Relaxed structures: Cmcm ScSi(010) on P63/mmc Zr2N2S(0001)

3 cells of ScSi(010) on 4 of Zr2N2S(0001), with [001] along [11-20]; the film is strained by +4.6% and −1.4% in the plane and −0.5% along its normal. The learned potential PET-MAD placed the film on the substrate, for up to three pairs of terminations. DFT then relaxed up to 6 Å on each side of the interface, with the rest of the substrate held and the rest of the film rigid, and the same atoms of each slab alone.

The interface (32 N, 16 S, 18 Sc, 18 Si and 32 Zr atoms), relaxed in r2SCAN+rVV10:
116
Lattice="3.6117 0 0 0 12.5114 0 0 0 51.84" pbc="T T F"
N 1.808 1.052 6.659
N 0.002 4.18 6.659
N 1.808 7.308 6.659
N 0.002 10.436 6.659
Zr 0.002 2.092 7.198
Zr 1.808 5.22 7.198
Zr 0.002 8.348 7.198
Zr 1.808 11.476 7.198
S 0 0.002 9.072
S 1.806 3.13 9.072
S 0 6.258 9.072
S 1.806 9.386 9.072
Zr 3.609 2.085 10.967
Zr 1.803 5.213 10.967
Zr 3.609 8.341 10.967
Zr 1.803 11.469 10.967
N 1.806 1.043 11.403
N 0 4.17 11.403
N 1.806 7.298 11.403
N 0 10.426 11.403
N 0 2.085 13.144
N 1.806 5.213 13.144
N 0 8.341 13.144
N 1.806 11.469 13.144
Zr 1.806 1.043 13.589
Zr 0 4.17 13.589
Zr 1.806 7.298 13.589
Zr 0 10.426 13.589
S 0 0 15.484
S 1.806 3.128 15.484
S 0 6.256 15.484
S 1.806 9.383 15.484
Zr 1.806 1.043 17.379
Zr 0 4.17 17.379
Zr 1.806 7.298 17.379
Zr 0 10.426 17.379
N 0 2.085 17.824
N 1.806 5.213 17.824
N 0 8.341 17.824
N 1.806 11.469 17.824
N 1.806 1.043 19.565
N 0 4.17 19.565
N 1.806 7.298 19.565
N 0 10.426 19.565
Zr 0 2.085 20.01
Zr 1.806 5.213 20.01
Zr 0 8.341 20.01
Zr 1.806 11.469 20.01
S 0 0 21.905
S 1.806 3.128 21.905
S 0 6.256 21.905
S 1.806 9.383 21.905
Zr 0 2.085 23.8
Zr 1.806 5.213 23.8
Zr 0 8.341 23.8
Zr 1.806 11.469 23.8
N 1.806 1.043 24.245
N 0 4.17 24.245
N 1.806 7.298 24.245
N 0 10.426 24.245
N 0.005 2.066 26.018
N 1.805 5.194 25.974
N 3.608 8.35 25.978
N 1.798 11.488 26.011
Zr 3.61 4.155 26.419
Zr 1.804 7.287 26.369
Zr 3.602 10.434 26.405
Zr 1.811 1.048 26.454
S 3.609 6.198 28.211
S 1.769 9.402 28.282
S 1.83 3.13 28.431
S 3.597 12.497 28.505
Zr 1.852 7.275 29.89
Zr 3.465 10.239 30.216
Zr 3.532 4.254 30.277
Zr 1.921 0.955 30.43
N 0.091 8.117 30.661
N 1.637 5.399 30.752
N 1.587 11.277 30.85
N 0.256 2.226 30.895
Sc 0.77 6.85 32.661
Sc 0.79 2.634 32.938
Sc 1.05 11.15 32.926
Si 2.706 4.747 33.404
Si 2.722 9.028 33.393
Si 2.677 0.649 33.48
Si 0.866 4.792 35.016
Si 0.903 8.983 34.999
Si 0.901 0.64 35.086
Sc 2.704 6.885 35.502
Sc 2.685 2.722 35.596
Sc 2.713 11.053 35.602
Sc 0.897 0.635 37.782
Sc 0.897 4.806 37.782
Sc 0.897 8.976 37.782
Si 2.703 2.721 38.33
Si 2.703 6.891 38.33
Si 2.703 11.062 38.33
Si 0.897 2.72 39.939
Si 0.897 6.891 39.939
Si 0.897 11.061 39.939
Sc 2.703 0.635 40.486
Sc 2.703 4.805 40.486
Sc 2.703 8.976 40.486
Sc 0.891 2.721 42.668
Sc 0.891 6.891 42.668
Sc 0.891 11.062 42.668
Si 2.697 0.636 43.237
Si 2.697 4.807 43.237
Si 2.697 8.977 43.237
Si 0.891 0.638 44.848
Si 0.891 4.809 44.848
Si 0.891 8.979 44.848
Sc 2.696 2.726 45.232
Sc 2.696 6.896 45.232
Sc 2.696 11.067 45.232

The strained slab of Cmcm ScSi(010) alone (18 Sc and 18 Si atoms), relaxed in r2SCAN+rVV10:
36
Lattice="3.6117 0 0 0 12.5114 0 0 0 25.6" pbc="T T F"
Sc 0.868 2.67 6.66
Sc 0.868 6.841 6.66
Sc 0.868 11.011 6.66
Si 2.674 0.585 7.022
Si 2.674 4.755 7.022
Si 2.674 8.926 7.022
Si 0.868 0.585 8.68
Si 0.868 4.755 8.68
Si 0.868 8.926 8.68
Sc 2.674 2.67 9.235
Sc 2.674 6.84 9.235
Sc 2.674 11.011 9.235
Sc 0.87 0.584 11.449
Sc 0.87 4.755 11.449
Sc 0.87 8.925 11.449
Si 2.676 2.669 11.996
Si 2.676 6.84 11.996
Si 2.676 11.01 11.996
Si 0.87 2.669 13.605
Si 0.87 6.839 13.605
Si 0.87 11.01 13.605
Sc 2.676 0.583 14.152
Sc 2.676 4.754 14.152
Sc 2.676 8.924 14.152
Sc 0.864 2.67 16.334
Sc 0.864 6.84 16.334
Sc 0.864 11.01 16.334
Si 2.669 0.585 16.903
Si 2.669 4.756 16.903
Si 2.669 8.926 16.903
Si 0.864 0.587 18.514
Si 0.864 4.757 18.514
Si 0.864 8.928 18.514
Sc 2.669 2.674 18.899
Sc 2.669 6.845 18.899
Sc 2.669 11.015 18.899
